Relaxed surfaces of Fe3Pd8 (I4/mmm)

Miller indices refer to the conventional cell with roughly a = 2.7 Å, c = 42.4 Å. A slab's termination, or an adsorbate's site, needn't be the most stable one. Unless it was free, the lattice is the bulk crystal's, which may come from another functional.

A (1 0 11) slab (12 Fe and 32 Pd atoms, net moment 49.1 μB), relaxed in r2SCAN:
44
Lattice="2.737 0 0 -1.3685 25.8243 0 0 0 21.1346" pbc="T T F"
Pd 1.368 5.249 7.224
Pd 0 7.776 7.249
Pd 0 12.219 7.19
Pd 1.368 14.726 7.234
Pd 0 21.629 7.168
Pd 1.368 24.128 7.24
Pd 1.368 0.775 7.275
Pd 0 17.218 7.291
Fe 1.368 19.434 7.318
Fe 0 2.98 7.362
Fe 1.368 10.001 7.35
Fe 0 1.405 9.434
Pd 1.368 3.679 9.43
Fe 1.368 8.42 9.42
Pd 0 10.677 9.421
Pd 0 20.066 9.4
Pd 1.368 22.535 9.436
Pd 0 6.178 9.504
Pd 1.368 13.132 9.452
Pd 0 15.575 9.516
Fe 1.368 17.794 9.472
Pd 0 25.003 9.532
Pd 1.368 2.097 11.631
Pd 0 9.096 11.602
Pd 0 18.524 11.618
Pd 0 4.596 11.705
Fe 1.368 6.87 11.701
Pd 1.368 11.564 11.698
Pd 0 14.033 11.734
Fe 1.368 16.305 11.663
Pd 1.368 20.967 11.683
Pd 0 23.422 11.714
Fe 1.368 25.678 11.714
Fe 1.368 5.295 13.773
Fe 1.368 14.665 13.816
Pd 0 16.881 13.844
Fe 1.368 24.098 13.784
Pd 1.368 0.499 13.886
Pd 0 3.025 13.911
Pd 0 7.5 13.859
Pd 1.368 9.971 13.895
Pd 1.368 19.373 13.9
Pd 0 21.88 13.944
Pd 0 12.47 13.966

A (1 0 11) slab with CO added as an adsorbate (1 C, 24 Fe, 1 O and 64 Pd atoms, net moment 97.2 μB), relaxed in r2SCAN with the first 44 atoms held:
90
Lattice="5.474 0 0 -1.3685 25.8243 0 0 0 21.1346" pbc="T T F"
Pd 0 12.219 5.94
Pd 2.737 12.219 5.94
Pd 0 21.629 5.918
Pd 2.737 21.629 5.918
Pd 1.368 0.775 6.025
Pd 4.105 0.775 6.025
Pd 1.368 5.249 5.974
Pd 4.105 5.249 5.974
Pd 0 7.776 5.999
Pd 2.737 7.776 5.999
Pd 1.368 14.726 5.984
Pd 4.105 14.726 5.984
Pd 0 17.218 6.041
Pd 2.737 17.218 6.041
Pd 1.368 24.128 5.99
Pd 4.105 24.128 5.99
Fe 0 2.98 6.112
Fe 2.737 2.98 6.112
Fe 1.368 10.001 6.1
Fe 4.105 10.001 6.1
Fe 1.368 19.434 6.068
Fe 4.105 19.434 6.068
Fe 0 1.405 8.184
Fe 2.737 1.405 8.184
Pd 1.368 3.679 8.18
Pd 4.105 3.679 8.18
Fe 1.368 8.42 8.17
Fe 4.105 8.42 8.17
Pd 0 10.677 8.171
Pd 2.737 10.677 8.171
Pd 1.368 13.132 8.202
Pd 4.105 13.132 8.202
Fe 1.368 17.794 8.222
Fe 4.105 17.794 8.222
Pd 0 20.066 8.15
Pd 2.737 20.066 8.15
Pd 1.368 22.535 8.186
Pd 4.105 22.535 8.186
Pd 0 6.178 8.254
Pd 2.737 6.178 8.254
Pd 0 15.575 8.266
Pd 2.737 15.575 8.266
Pd 0 25.003 8.282
Pd 2.737 25.003 8.282
Pd 0 9.105 10.342
Pd 1.375 2.102 10.37
Pd 4.099 2.102 10.371
Fe 1.369 6.869 10.429
Fe 4.105 6.869 10.429
Pd 2.737 9.097 10.356
Fe 1.368 16.303 10.418
Fe 4.105 16.303 10.419
Pd -0.001 18.525 10.373
Pd 2.737 18.525 10.373
Pd 1.367 20.965 10.434
Pd 4.105 20.964 10.434
Pd 0.001 4.599 10.465
Pd 2.738 4.623 10.51
Pd 1.368 11.564 10.45
Pd 4.104 11.564 10.451
Pd -0.001 14.032 10.484
Pd 2.736 14.031 10.484
Pd -0.002 23.422 10.466
Pd 2.738 23.422 10.466
Fe 1.368 25.681 10.454
Fe 4.105 25.694 10.452
Fe 1.368 24.067 12.541
Fe 4.106 24.074 12.545
Pd 1.371 0.466 12.62
Pd 4.102 0.465 12.62
Pd 2.738 2.986 12.647
Fe 1.283 5.276 12.628
Fe 4.192 5.276 12.628
Pd 0 7.543 12.573
Pd 2.737 7.465 12.591
Fe 1.368 14.665 12.566
Fe 4.105 14.665 12.566
Pd -0.001 16.88 12.599
Pd 2.736 16.881 12.6
Pd 0.001 2.912 12.697
Pd 1.372 9.97 12.653
Pd 4.101 9.969 12.653
Pd 0 12.464 12.721
Pd 2.737 12.464 12.72
Pd 1.368 19.365 12.662
Pd 4.105 19.364 12.662
Pd -0.002 21.858 12.7
Pd 2.737 21.859 12.7
C 0.002 4.489 14.033
O 0 4.425 15.21

A (1 0 11) slab (24 Fe and 64 Pd atoms, net moment 97.9 μB), relaxed in r2SCAN with the first 44 atoms held:
88
Lattice="5.474 0 0 -1.3685 25.8243 0 0 0 21.1346" pbc="T T F"
Pd 0 12.219 5.94
Pd 2.737 12.219 5.94
Pd 0 21.629 5.918
Pd 2.737 21.629 5.918
Pd 1.368 0.775 6.025
Pd 4.105 0.775 6.025
Pd 1.368 5.249 5.974
Pd 4.105 5.249 5.974
Pd 0 7.776 5.999
Pd 2.737 7.776 5.999
Pd 1.368 14.726 5.984
Pd 4.105 14.726 5.984
Pd 0 17.218 6.041
Pd 2.737 17.218 6.041
Pd 1.368 24.128 5.99
Pd 4.105 24.128 5.99
Fe 0 2.98 6.112
Fe 2.737 2.98 6.112
Fe 1.368 10.001 6.1
Fe 4.105 10.001 6.1
Fe 1.368 19.434 6.068
Fe 4.105 19.434 6.068
Fe 0 1.405 8.184
Fe 2.737 1.405 8.184
Pd 1.368 3.679 8.18
Pd 4.105 3.679 8.18
Fe 1.368 8.42 8.17
Fe 4.105 8.42 8.17
Pd 0 10.677 8.171
Pd 2.737 10.677 8.171
Pd 1.368 13.132 8.202
Pd 4.105 13.132 8.202
Fe 1.368 17.794 8.222
Fe 4.105 17.794 8.222
Pd 0 20.066 8.15
Pd 2.737 20.066 8.15
Pd 1.368 22.535 8.186
Pd 4.105 22.535 8.186
Pd 0 6.178 8.254
Pd 2.737 6.178 8.254
Pd 0 15.575 8.266
Pd 2.737 15.575 8.266
Pd 0 25.003 8.282
Pd 2.737 25.003 8.282
Pd 1.369 2.097 10.375
Pd 4.106 2.097 10.375
Fe 1.367 6.876 10.432
Fe 4.108 6.876 10.432
Pd 0 9.102 10.361
Pd 2.737 9.101 10.36
Fe 1.368 16.3 10.424
Fe 4.106 16.3 10.425
Pd 0 18.524 10.373
Pd 2.737 18.523 10.373
Pd 1.368 20.966 10.435
Pd 4.105 20.966 10.435
Pd 0.001 4.604 10.453
Pd 2.738 4.604 10.451
Pd 1.368 11.562 10.451
Pd 4.105 11.562 10.451
Pd 0 14.029 10.479
Pd 2.737 14.029 10.479
Pd 0 23.422 10.463
Pd 2.737 23.422 10.463
Fe 1.369 25.682 10.47
Fe 4.106 25.682 10.47
Fe 1.374 5.281 12.519
Fe 4.101 5.281 12.519
Fe 1.369 24.109 12.531
Fe 4.106 24.109 12.53
Pd 1.369 0.51 12.636
Pd 4.106 0.51 12.636
Pd 0 7.485 12.601
Pd 2.737 7.488 12.599
Fe 1.368 14.674 12.555
Fe 4.106 14.674 12.554
Pd -0.001 16.889 12.603
Pd 2.736 16.889 12.603
Pd 0 3.034 12.66
Pd 2.737 3.032 12.659
Pd 1.367 9.963 12.658
Pd 4.105 9.963 12.658
Pd 0 12.465 12.716
Pd 2.737 12.465 12.716
Pd 1.368 19.375 12.661
Pd 4.105 19.375 12.66
Pd -0.001 21.879 12.696
Pd 2.736 21.879 12.696
